Relaxed crystal structures

Cs3InBi2 (Ibam), relaxed in r2SCAN+rVV10:
{"group": "Ibam", "cell": {"a": 9.017, "b": 16.508, "c": 7.795}, "sites": [["Cs", "4a", 0, 0, 0.25], ["Cs", "8j", 0.22, 0.331, 0], ["In", "4b", 0.5, 0, 0.25], ["Bi", "8j", 0.1808, 0.5976, 0]]}

Li2InAlSi2 (I-42d), relaxed in r2SCAN+rVV10:
{"group": "I-42d", "cell": {"a": 6.05, "c": 12.129}, "sites": [["Al", "4a", 0, 0, 0], ["In", "4b", 0, 0, 0.5], ["Li", "8c", 0, 0, 0.2558], ["Si", "8d", 0.2292, 0.25, 0.125]]}

Li4In3AlSi4 (P-43m), relaxed in r2SCAN+rVV10:
{"group": "P-43m", "cell": {"a": 6.13}, "sites": [["Al", "1a", 0, 0, 0], ["In", "3c", 0, 0.5, 0.5], ["Li", "1b", 0.5, 0.5, 0.5], ["Li", "3d", 0.5, 0, 0], ["Si", "4e", 0.2416, 0.2416, 0.2416]]}

Li4In3AlGe4 (P-43m), relaxed in r2SCAN+rVV10:
{"group": "P-43m", "cell": {"a": 6.197}, "sites": [["Al", "1a", 0, 0, 0], ["In", "3c", 0, 0.5, 0.5], ["Li", "1b", 0.5, 0.5, 0.5], ["Li", "3d", 0.5, 0, 0], ["Ge", "4e", 0.2406, 0.2406, 0.2406]]}
